Relaxed structures from a DFT study of CHF3 adsorbed on amorphous SiO2 with 4.1 OH per nm²

They can include metastable forms and reference structures, such as a clean host or a free molecule. Learned potentials proposed many of the starting structures, and made any amorphous part.

A slab (CF3H13O60Si29), relaxed in r2SCAN+rVV10 with the first 34 atoms held:
106
Lattice="12.0481 0 0 -0.1842 12.0409 0 0 0 28" pbc="T T F"
H 6.495 8.504 5
H 1.397 2.37 5.221
H 5.891 4.253 5.189
H 11.44 11.547 5.236
O 0.269 11.591 5.618
O 0.771 2.226 5.933
O 8.161 3.645 6.092
H 10.633 4.226 6.212
Si 6.606 3.958 6.436
Si 6.571 8.685 6.449
Si 0.771 0.764 6.654
O 7.192 10.182 6.744
H 2.94 4.14 6.884
Si 9.444 3.98 7.027
O 5.941 2.668 7.147
O 7.549 7.546 7.092
O 5.076 8.57 7.086
O 2.237 0.405 7.21
O 6.488 5.182 7.481
O 9.145 0.083 7.704
O 11.695 0.874 7.784
O 9.067 5.368 7.81
O 3.884 10.753 7.875
O 9.703 2.679 7.951
Si 7.654 6.183 7.968
Si 7.948 10.878 8
Si 3.326 0.06 8.346
Si 10.2 1.178 8.301
Si 4.285 9.267 8.312
O 8.806 9.659 8.647
O 2.967 8.441 8.835
O 6.863 11.426 9.101
O 5.329 9.28 9.562
O 2.308 11.819 9.685
Si 3.017 4.295 8.328
O 3.012 5.891 8.452
O 4.471 1.164 8.659
Si 5.365 2.515 8.669
O 4.386 3.749 8.988
O 1.807 3.592 9.15
O 7.321 6.418 9.536
Si 2.854 7.018 9.566
O 6.529 2.619 9.809
O 10.349 1.096 9.903
Si 9.194 9.47 10.215
O 1.41 6.784 10.273
O 11.725 3.285 10.54
O 10.679 9.994 10.505
O 4.138 7.027 10.567
Si 1.295 3.309 10.663
O 8.998 7.958 10.717
Si 7.104 11.49 10.704
O 9.039 3.18 10.774
Si 10.452 2.369 10.909
Si 4.961 8.397 10.91
O 7.962 0.859 11.045
Si 7.607 2.433 11.009
Si 7.654 7.078 10.966
Si 2.009 0.279 11.141
O 8.176 10.359 11.104
O 1.93 1.909 11.208
O 0.335 11.773 11.377
O 6.406 7.99 11.495
O 1.69 4.569 11.639
Si 1.188 6.12 11.74
O 5.861 11.317 11.723
O 3.967 9.253 11.849
Si 11.422 10.571 11.817
O 7.951 6.041 12.164
O 11.723 6.138 12.347
O 2.767 11.622 12.266
O 10.73 1.837 12.4
O 0.214 9.308 12.377
O 7.133 2.759 12.524
F 4.728 5.082 12.738
O 1.969 7.177 12.708
O 10.361 11.226 12.883
F 4.059 3.032 12.978
Si 3.37 10.276 12.954
Si 1.175 8.45 13.367
H 7.999 10.355 13.429
Si 5.955 11.263 13.374
Si 10.318 0.709 13.472
C 4.374 4.156 13.636
Si 8.255 6.426 13.725
O 8.769 0.97 13.837
Si 11.212 6.594 13.838
O 9.714 7.163 13.767
O 7.135 10.242 13.845
Si 7.386 1.846 13.873
O 2.28 9.501 13.881
O 4.573 10.672 13.938
O 6.244 0.712 13.95
H 7.004 8.269 14.146
F 3.267 4.59 14.268
H 5.176 3.972 14.352
O 7.119 7.338 14.39
O 0.162 7.746 14.429
O 8.391 5.06 14.605
O 11.29 0.954 14.743
O 11.137 5.301 14.833
H 11.884 4.704 14.919
H 9.303 4.897 14.9
H 7.583 3.684 15.069
O 7.237 2.773 15.168
H 11.256 0.348 15.483

A slab (CF3H13O60Si29), relaxed in r2SCAN+rVV10 with the first 34 atoms held:
106
Lattice="12.0481 0 0 -0.1842 12.0409 0 0 0 28" pbc="T T F"
H 6.495 8.504 5
H 1.397 2.37 5.221
H 5.891 4.253 5.189
H 11.44 11.547 5.236
O 0.269 11.591 5.618
O 0.771 2.226 5.933
O 8.161 3.645 6.092
H 10.633 4.226 6.212
Si 6.606 3.958 6.436
Si 6.571 8.685 6.449
Si 0.771 0.764 6.654
O 7.192 10.182 6.744
H 2.94 4.14 6.884
Si 9.444 3.98 7.027
O 5.941 2.668 7.147
O 7.549 7.546 7.092
O 5.076 8.57 7.086
O 2.237 0.405 7.21
O 6.488 5.182 7.481
O 9.145 0.083 7.704
O 11.695 0.874 7.784
O 9.067 5.368 7.81
O 3.884 10.753 7.875
O 9.703 2.679 7.951
Si 7.654 6.183 7.968
Si 7.948 10.878 8
Si 3.326 0.06 8.346
Si 10.2 1.178 8.301
Si 4.285 9.267 8.312
O 8.806 9.659 8.647
O 2.967 8.441 8.835
O 6.863 11.426 9.101
O 5.329 9.28 9.562
O 2.308 11.819 9.685
Si 3.021 4.297 8.328
O 3.011 5.892 8.461
O 4.469 1.166 8.661
Si 5.368 2.515 8.67
O 4.389 3.75 8.987
O 1.814 3.587 9.15
O 7.32 6.419 9.536
Si 2.851 7.02 9.575
O 6.53 2.62 9.812
O 10.353 1.096 9.902
Si 9.195 9.47 10.215
O 1.41 6.779 10.285
O 11.727 3.286 10.535
O 10.681 9.992 10.501
O 4.134 7.031 10.579
Si 1.294 3.312 10.659
O 8.999 7.958 10.713
Si 7.108 11.492 10.705
O 9.042 3.182 10.776
Si 10.453 2.369 10.906
Si 4.96 8.404 10.912
O 7.97 0.861 11.036
Si 7.609 2.434 11.014
Si 7.653 7.081 10.967
Si 2.007 0.277 11.139
O 8.179 10.361 11.103
O 1.929 1.912 11.222
O 0.333 11.776 11.375
O 6.407 7.999 11.491
O 1.69 4.562 11.647
O 5.864 11.327 11.725
Si 1.183 6.116 11.754
O 3.964 9.265 11.844
Si 11.427 10.565 11.813
O 7.939 6.048 12.169
O 2.76 11.631 12.275
O 10.745 1.833 12.395
O 11.721 6.134 12.361
O 0.231 9.308 12.364
O 7.138 2.758 12.526
O 1.971 7.17 12.72
O 10.368 11.22 12.882
Si 3.371 10.28 12.958
Si 1.177 8.45 13.371
Si 5.957 11.279 13.379
Si 10.314 0.703 13.461
H 8.011 10.393 13.464
Si 8.242 6.457 13.729
O 9.706 7.187 13.748
O 8.766 0.951 13.817
H 1.273 2.173 13.838
Si 11.197 6.604 13.849
O 7.137 10.258 13.849
Si 7.393 1.857 13.883
F 3.194 2.753 13.944
O 2.282 9.503 13.882
O 4.575 10.681 13.936
O 6.245 0.726 13.954
H 7.029 8.333 14.137
O 7.114 7.395 14.368
O 0.154 7.759 14.428
C 1.991 2.657 14.499
O 8.36 5.104 14.625
O 11.307 0.965 14.717
F 1.568 3.924 14.784
H 9.265 4.934 14.935
O 11.105 5.329 14.855
H 11.875 4.766 14.994
H 7.547 3.703 15.078
O 7.32 2.759 15.191
H 11.249 0.416 15.501
F 2.096 2.003 15.653

A slab (CF3H13O60Si29), relaxed in r2SCAN+rVV10 with the first 34 atoms held:
106
Lattice="12.0481 0 0 -0.1842 12.0409 0 0 0 28" pbc="T T F"
H 6.495 8.504 5
H 1.397 2.37 5.221
H 5.891 4.253 5.189
H 11.44 11.547 5.236
O 0.269 11.591 5.618
O 0.771 2.226 5.933
O 8.161 3.645 6.092
H 10.633 4.226 6.212
Si 6.606 3.958 6.436
Si 6.571 8.685 6.449
Si 0.771 0.764 6.654
O 7.192 10.182 6.744
H 2.94 4.14 6.884
Si 9.444 3.98 7.027
O 5.941 2.668 7.147
O 7.549 7.546 7.092
O 5.076 8.57 7.086
O 2.237 0.405 7.21
O 6.488 5.182 7.481
O 9.145 0.083 7.704
O 11.695 0.874 7.784
O 9.067 5.368 7.81
O 3.884 10.753 7.875
O 9.703 2.679 7.951
Si 7.654 6.183 7.968
Si 7.948 10.878 8
Si 3.326 0.06 8.346
Si 10.2 1.178 8.301
Si 4.285 9.267 8.312
O 8.806 9.659 8.647
O 2.967 8.441 8.835
O 6.863 11.426 9.101
O 5.329 9.28 9.562
O 2.308 11.819 9.685
Si 3.019 4.295 8.328
O 3.022 5.893 8.445
O 4.471 1.164 8.66
Si 5.367 2.514 8.669
O 4.386 3.747 8.988
O 1.81 3.598 9.156
O 7.324 6.42 9.537
Si 2.856 7.016 9.562
O 6.531 2.621 9.807
O 10.355 1.099 9.903
Si 9.198 9.475 10.214
O 1.41 6.769 10.262
O 10.681 10.006 10.499
O 11.732 3.284 10.55
O 4.139 7.025 10.566
Si 1.302 3.312 10.67
O 9.004 7.962 10.716
Si 7.106 11.49 10.704
O 9.042 3.182 10.777
Si 10.455 2.37 10.912
Si 4.96 8.396 10.91
O 7.967 0.86 11.036
Si 7.609 2.433 11.008
Si 7.657 7.085 10.964
Si 2.017 0.281 11.144
O 8.178 10.36 11.104
O 1.947 1.914 11.215
O 0.345 11.774 11.388
O 6.408 7.995 11.494
O 1.701 4.569 11.65
Si 1.191 6.119 11.736
O 5.866 11.319 11.727
O 3.964 9.253 11.845
Si 11.422 10.574 11.817
O 7.954 6.053 12.168
O 2.784 11.63 12.263
O 10.728 1.837 12.404
O 11.729 6.13 12.35
O 0.2 9.302 12.375
O 7.126 2.755 12.519
O 1.968 7.191 12.688
O 10.36 11.227 12.883
Si 3.374 10.277 12.952
F 4.719 5.792 13.264
Si 1.175 8.456 13.362
Si 5.956 11.266 13.378
Si 10.306 0.707 13.471
H 8.009 10.383 13.459
Si 8.269 6.442 13.724
O 8.752 0.954 13.817
Si 11.224 6.592 13.842
O 9.729 7.17 13.763
Si 7.377 1.849 13.872
O 2.267 9.521 13.871
O 7.138 10.248 13.852
O 4.578 10.663 13.939
O 6.232 0.716 13.953
H 7.017 8.293 14.146
O 7.142 7.364 14.397
O 0.177 7.741 14.43
C 4.414 6.052 14.541
O 8.38 5.083 14.615
F 4.164 7.362 14.66
O 11.266 0.956 14.751
O 11.136 5.304 14.841
F 3.282 5.386 14.841
H 9.285 4.905 14.919
H 11.89 4.722 14.961
H 7.564 3.69 15.057
O 7.275 2.764 15.176
H 5.225 5.753 15.203
H 11.219 0.354 15.495

A slab (CF3H13O60Si29), relaxed in r2SCAN+rVV10 with the first 34 atoms held:
106
Lattice="12.0481 0 0 -0.1842 12.0409 0 0 0 28" pbc="T T F"
H 6.495 8.504 5
H 1.397 2.37 5.221
H 5.891 4.253 5.189
H 11.44 11.547 5.236
O 0.269 11.591 5.618
O 0.771 2.226 5.933
O 8.161 3.645 6.092
H 10.633 4.226 6.212
Si 6.606 3.958 6.436
Si 6.571 8.685 6.449
Si 0.771 0.764 6.654
O 7.192 10.182 6.744
H 2.94 4.14 6.884
Si 9.444 3.98 7.027
O 5.941 2.668 7.147
O 7.549 7.546 7.092
O 5.076 8.57 7.086
O 2.237 0.405 7.21
O 6.488 5.182 7.481
O 9.145 0.083 7.704
O 11.695 0.874 7.784
O 9.067 5.368 7.81
O 3.884 10.753 7.875
O 9.703 2.679 7.951
Si 7.654 6.183 7.968
Si 7.948 10.878 8
Si 3.326 0.06 8.346
Si 10.2 1.178 8.301
Si 4.285 9.267 8.312
O 8.806 9.659 8.647
O 2.967 8.441 8.835
O 6.863 11.426 9.101
O 5.329 9.28 9.562
O 2.308 11.819 9.685
Si 3.011 4.285 8.331
O 2.984 5.88 8.473
O 4.47 1.166 8.662
Si 5.368 2.516 8.671
O 4.387 3.75 8.986
O 1.811 3.55 9.143
O 7.319 6.419 9.535
Si 2.841 7.022 9.575
O 6.532 2.622 9.811
O 10.356 1.096 9.902
Si 9.194 9.468 10.214
O 1.396 6.811 10.285
O 10.683 9.987 10.496
O 11.734 3.277 10.562
O 4.13 7.027 10.573
Si 1.303 3.305 10.665
O 8.997 7.957 10.715
Si 7.106 11.49 10.705
O 9.046 3.176 10.785
Si 10.456 2.36 10.919
Si 4.957 8.398 10.909
O 7.968 0.859 11.035
Si 7.61 2.432 11.014
Si 7.651 7.079 10.967
Si 2.007 0.274 11.14
O 8.178 10.359 11.103
O 1.939 1.908 11.237
O 0.334 11.77 11.38
O 6.402 7.994 11.491
O 1.721 4.582 11.604
Si 1.187 6.119 11.743
O 5.862 11.323 11.724
O 3.959 9.258 11.841
Si 11.424 10.558 11.811
O 7.938 6.046 12.168
O 2.757 11.625 12.28
O 10.732 1.81 12.405
O 11.729 6.113 12.36
O 0.225 9.3 12.365
O 7.132 2.752 12.525
O 1.971 7.167 12.72
O 10.358 11.206 12.874
Si 3.367 10.27 12.956
Si 1.172 8.442 13.372
Si 5.95 11.275 13.377
Si 10.293 0.682 13.466
H 8.003 10.387 13.455
Si 8.245 6.449 13.729
O 8.743 0.928 13.816
Si 11.202 6.583 13.846
O 9.712 7.172 13.75
Si 7.38 1.848 13.88
O 2.276 9.498 13.883
O 7.132 10.257 13.85
O 4.57 10.672 13.936
O 6.223 0.724 13.953
F 1.002 3.293 14.106
H 7.032 8.325 14.136
H 1.643 1.393 14.193
F 3.108 2.767 14.177
O 7.12 7.39 14.371
O 0.152 7.744 14.426
C 1.899 2.381 14.572
O 8.359 5.094 14.621
O 11.259 0.909 14.752
H 11.805 4.637 14.852
H 9.267 4.924 14.926
O 11.112 5.305 14.85
H 7.545 3.693 15.077
O 7.316 2.749 15.191
H 11.038 0.481 15.581
F 1.845 2.414 15.904
